Relaxed crystal structures

Ba3WO6 (Fm-3m), relaxed in r2SCANh:
{"group": "Fm-3m", "cell": {"a": 8.833}, "sites": [["Ba", "4a", 0, 0, 0], ["Ba", "8c", 0.25, 0.25, 0.25], ["W", "4b", 0.5, 0.5, 0.5], ["O", "24e", 0.2833, 0, 0]]}

Ba3WO6 (P21/c), relaxed in r2SCANh:
{"group": "P2_1/n", "cell": {"a": 6.14, "b": 6.283, "c": 8.746, "beta": 89.34}, "sites": [["W", "2a", 0, 0, 0], ["Ba", "2d", 0, 0, 0.5], ["Ba", "4e", 0.5106, 0.9618, 0.2478], ["O", "4e", 0.0891, 0.0387, 0.2088], ["O", "4e", 0.7489, 0.1751, 0.0405], ["O", "4e", 0.1681, 0.2484, 0.9421]]}

Ba20AgW6ReO42 (R-3), relaxed in r2SCANh:
{"group": "R-3", "cell": {"a": 16.294, "c": 14.803}, "sites": [["Ag", "3a", 0, 0, 0], ["Re", "3b", 0, 0, 0.5], ["Ba", "18f", 0.2837, 0.8227, 0.0293], ["W", "18f", 0.2891, 0.8574, 0.5051], ["Ba", "6c", 0, 0, 0.2246], ["Ba", "18f", 0.2744, 0.8865, 0.266], ["Ba", "18f", 0.2838, 0.8554, 0.7486], ["O", "18f", -0.0208, 0.0812, 0.5733], ["O", "18f", 0.3679, 0.9651, 0.5773], ["O", "18f", 0.1852, 0.8139, 0.5863], ["O", "18f", 0.337, 0.7866, 0.5638], ["O", "18f", 0.2085, 0.7461, 0.4287], ["O", "18f", 0.3853, 0.9005, 0.4137], ["O", "18f", 0.2386, 0.9283, 0.4406]]}

Ba22PbHgW8O48 (P-1), relaxed in r2SCANh:
{"group": "P-1", "cell": {"a": 10.516, "b": 12.457, "c": 12.119, "alpha": 59.38, "beta": 106.53, "gamma": 91.65}, "sites": [["Pb", "1a", 0, 0, 0], ["Hg", "1b", 0, 0, 0.5], ["Ba", "1c", 0, 0.5, 0], ["Ba", "1g", 0, 0.5, 0.5], ["Ba", "2i", 0.5311, 0.2767, 0.4673], ["Ba", "2i", 0.5372, 0.2698, 0.0078], ["W", "2i", 0.7353, 0.8757, 0.2473], ["W", "2i", 0.764, 0.3766, 0.2539], ["W", "2i", 0.2532, 0.1191, 0.2547], ["W", "2i", 0.2433, 0.6345, 0.2401], ["Ba", "2i", 0.3665, 0.4125, 0.1208], ["Ba", "2i", 0.3766, 0.9335, 0.1344], ["Ba", "2i", 0.9024, 0.1618, 0.6302], ["Ba", "2i", 0.8649, 0.7052, 0.6104], ["Ba", "2i", 0.1275, 0.2903, 0.883], ["Ba", "2i", 0.1089, 0.8258, 0.8584], ["Ba", "2i", 0.6329, 0.0352, 0.3875], ["Ba", "2i", 0.6206, 0.5829, 0.3688], ["O", "2i", 0.1703, 0.0523, 0.8821], ["O", "2i", 0.2262, 0.615, 0.9076], ["O", "2i", 0.648, 0.7995, 0.3854], ["O", "2i", 0.7524, 0.3692, 0.4129], ["O", "2i", 0.345, 0.1799, 0.1284], ["O", "2i", 0.2986, 0.7601, 0.0885], ["O", "2i", 0.856, 0.9419, 0.6194], ["O", "2i", 0.8068, 0.4871, 0.6098], ["O", "2i", 0.6183, 0.0279, 0.1625], ["O", "2i", 0.6442, 0.5347, 0.1378], ["O", "2i", 0.1177, 0.7825, 0.6381], ["O", "2i", 0.1399, 0.2804, 0.654], ["O", "2i", 0.8951, 0.383, 0.8851], ["O", "2i", 0.8854, 0.9172, 0.861], ["O", "2i", 0.3774, 0.157, 0.3727], ["O", "2i", 0.3853, 0.6719, 0.3525], ["O", "2i", 0.8575, 0.9325, 0.3572], ["O", "2i", 0.9146, 0.4627, 0.2623], ["O", "2i", 0.3903, 0.7146, 0.7492], ["O", "2i", 0.3817, 0.1845, 0.8533], ["O", "2i", 0.1526, 0.2862, 0.1669], ["O", "2i", 0.1193, 0.7722, 0.2049], ["O", "2i", 0.6557, 0.0477, 0.6491], ["O", "2i", 0.6263, 0.4942, 0.7292]]}

Ba23CuW7ReO48 (F-43m), relaxed in r2SCANh:
{"group": "F-43m", "cell": {"a": 17.588}, "sites": [["Re", "4a", 0, 0, 0], ["W", "4b", 0.5, 0.5, 0.5], ["W", "24g", 0.0018, 0.25, 0.25], ["Cu", "4c", 0.25, 0.25, 0.25], ["Ba", "4d", 0.75, 0.75, 0.75], ["Ba", "24f", 0.249, 0, 0], ["Ba", "16e", 0.1395, 0.1395, 0.1395], ["Ba", "16e", 0.3628, 0.3628, 0.3628], ["Ba", "16e", 0.6163, 0.6163, 0.6163], ["Ba", "16e", 0.8773, 0.8773, 0.8773], ["O", "24f", 0.1057, 0, 0], ["O", "24f", 0.3913, 0, 0], ["O", "24g", 0.1168, 0.25, 0.25], ["O", "24g", 0.8946, 0.25, 0.25], ["O", "96i", 0.0054, 0.1419, 0.2499]]}

NaBa23W7TcO48 (F-43m), relaxed in r2SCANh:
{"group": "F-43m", "cell": {"a": 17.585}, "sites": [["Tc", "4a", 0, 0, 0], ["W", "4b", 0.5, 0.5, 0.5], ["W", "24g", 0.0024, 0.25, 0.25], ["Na", "4c", 0.25, 0.25, 0.25], ["Ba", "4d", 0.75, 0.75, 0.75], ["Ba", "24f", 0.2487, 0, 0], ["Ba", "16e", 0.138, 0.138, 0.138], ["Ba", "16e", 0.3652, 0.3652, 0.3652], ["Ba", "16e", 0.6177, 0.6177, 0.6177], ["Ba", "16e", 0.8764, 0.8764, 0.8764], ["O", "24f", 0.1055, 0, 0], ["O", "24f", 0.3912, 0, 0], ["O", "24g", 0.1153, 0.25, 0.25], ["O", "24g", 0.8945, 0.25, 0.25], ["O", "96i", 0.0048, 0.1417, 0.2499]]}

Ba23AgW7TcO48 (F-43m), relaxed in r2SCANh:
{"group": "F-43m", "cell": {"a": 17.614}, "sites": [["Tc", "4a", 0, 0, 0], ["W", "4b", 0.5, 0.5, 0.5], ["W", "24g", 0.0005, 0.25, 0.25], ["Ag", "4c", 0.25, 0.25, 0.25], ["Ba", "4d", 0.75, 0.75, 0.75], ["Ba", "24f", 0.2488, 0, 0], ["Ba", "16e", 0.1383, 0.1383, 0.1383], ["Ba", "16e", 0.365, 0.365, 0.365], ["Ba", "16e", 0.6176, 0.6176, 0.6176], ["Ba", "16e", 0.8768, 0.8768, 0.8768], ["O", "24f", 0.1054, 0, 0], ["O", "24f", 0.3913, 0, 0], ["O", "24g", 0.113, 0.25, 0.25], ["O", "24g", 0.8935, 0.25, 0.25], ["O", "96i", 0.0036, 0.1418, 0.2499]]}

Ba23AgW7TcO48 (F-43m), relaxed in HSEsol:
{"group": "F-43m", "cell": {"a": 17.47}, "sites": [["Tc", "4a", 0, 0, 0], ["W", "4b", 0.5, 0.5, 0.5], ["W", "24g", 0.0003, 0.25, 0.25], ["Ag", "4c", 0.25, 0.25, 0.25], ["Ba", "4d", 0.75, 0.75, 0.75], ["Ba", "24f", 0.2486, 0, 0], ["Ba", "16e", 0.1393, 0.1393, 0.1393], ["Ba", "16e", 0.3637, 0.3637, 0.3637], ["Ba", "16e", 0.6162, 0.6162, 0.6162], ["Ba", "16e", 0.8779, 0.8779, 0.8779], ["O", "24f", 0.1053, 0, 0], ["O", "24f", 0.3911, 0, 0], ["O", "24g", 0.1137, 0.25, 0.25], ["O", "24g", 0.8934, 0.25, 0.25], ["O", "96i", 0.0043, 0.1415, 0.2499]]}

Ba21W6MoO42 (R-3), relaxed in r2SCANh:
{"group": "R-3", "cell": {"a": 16.716, "c": 14.63}, "sites": [["Ba", "3a", 0, 0, 0], ["Mo", "3b", 0, 0, 0.5], ["Ba", "18f", 0.2859, 0.8581, -0.001], ["W", "18f", 0.2853, 0.8571, 0.4998], ["Ba", "6c", 0, 0, 0.2592], ["Ba", "18f", 0.286, 0.8559, 0.2574], ["Ba", "18f", 0.2855, 0.8568, 0.7416], ["O", "18f", 0.0552, 0.1083, 0.5761], ["O", "18f", 0.3374, 0.9652, 0.5765], ["O", "18f", 0.1761, 0.8013, 0.5752], ["O", "18f", 0.3401, 0.8041, 0.5773], ["O", "18f", 0.2333, 0.7489, 0.4232], ["O", "18f", 0.3946, 0.9126, 0.4245], ["O", "18f", 0.2304, 0.91, 0.4228]]}

Ba23AgW7TcO48 (R3), relaxed in r2SCANh:
{"group": "R3", "cell": {"a": 12.35, "c": 29.721}, "sites": [["Ag", "3a", 0, 0, 0.0054], ["Ba", "3a", 0, 0, 0.4917], ["Ba", "9b", 0.4748, 0.9636, 0.9892], ["Ba", "9b", 0.5323, 0.0455, 0.5141], ["Tc", "3a", 0, 0, 0.2545], ["W", "3a", 0, 0, 0.7496], ["W", "9b", 0.5026, 0.0022, 0.2503], ["W", "9b", 0.4969, -0.0025, 0.7499], ["Ba", "3a", 0, 0, 0.1117], ["Ba", "3a", 0, 0, 0.3769], ["Ba", "3a", 0, 0, 0.6329], ["Ba", "3a", 0, 0, 0.8683], ["Ba", "9b", 0.5191, 0.0237, 0.1239], ["Ba", "9b", 0.489, -0.0139, 0.3773], ["Ba", "9b", 0.4784, 0.9451, 0.6332], ["Ba", "9b", 0.5121, 0.0453, 0.8692], ["O", "9b", 0.9328, 0.0731, 0.2922], ["O", "9b", 0.0711, 0.9295, 0.2181], ["O", "9b", 0.062, 0.1475, 0.7869], ["O", "9b", 0.9398, 0.8523, 0.7121], ["O", "9b", 0.5644, 0.1357, 0.2933], ["O", "9b", 0.3718, 0.8956, 0.291], ["O", "9b", 0.612, 0.9473, 0.2734], ["O", "9b", 0.4387, 0.8656, 0.207], ["O", "9b", 0.6309, 0.1062, 0.2082], ["O", "9b", 0.3936, 0.0557, 0.225], ["O", "9b", 0.5171, 0.1451, 0.7793], ["O", "9b", 0.3448, 0.8958, 0.7836], ["O", "9b", 0.5913, 0.9736, 0.7965], ["O", "9b", 0.4713, 0.8495, 0.7187], ["O", "9b", 0.6509, 0.098, 0.7178], ["O", "9b", 0.4013, 0.0212, 0.7042]]}

Ba23AgW7TcO48 (I4mm), relaxed in r2SCANh:
{"group": "I4mm", "cell": {"a": 12.309, "c": 17.819}, "sites": [["Tc", "2a", 0, 0, -0.0019], ["W", "2a", 0, 0, 0.4976], ["W", "4b", 0, 0.5, -0.0153], ["W", "8c", 0.258, 0.258, 0.2496], ["Ag", "2a", 0, 0, 0.2717], ["Ba", "2a", 0, 0, 0.7505], ["Ba", "4b", 0, 0.5, 0.2275], ["Ba", "8c", 0.2178, 0.2178, 0.0022], ["Ba", "8d", 0.2174, 0, 0.1662], ["Ba", "8d", 0.2476, 0, 0.3789], ["Ba", "8d", 0.2373, 0, 0.607], ["Ba", "8d", 0.285, 0, 0.8637], ["O", "2a", 0, 0, 0.1485], ["O", "2a", 0, 0, 0.9009], ["O", "2a", 0, 0, 0.3932], ["O", "2a", 0, 0, 0.6043], ["O", "4b", 0, 0.5, 0.0881], ["O", "4b", 0, 0.5, 0.8727], ["O", "8c", 0.2178, 0.2178, 0.1459], ["O", "8c", 0.3035, 0.3035, 0.3472], ["O", "8d", 0.1462, 0, 0.0169], ["O", "8c", 0.1125, 0.1125, 0.5006], ["O", "16e", 0.392, 0.1126, -0.0238], ["O", "8c", 0.1512, 0.1512, 0.2831], ["O", "8c", 0.3575, 0.3575, 0.2031], ["O", "16e", 0.3592, 0.1419, 0.2537]]}
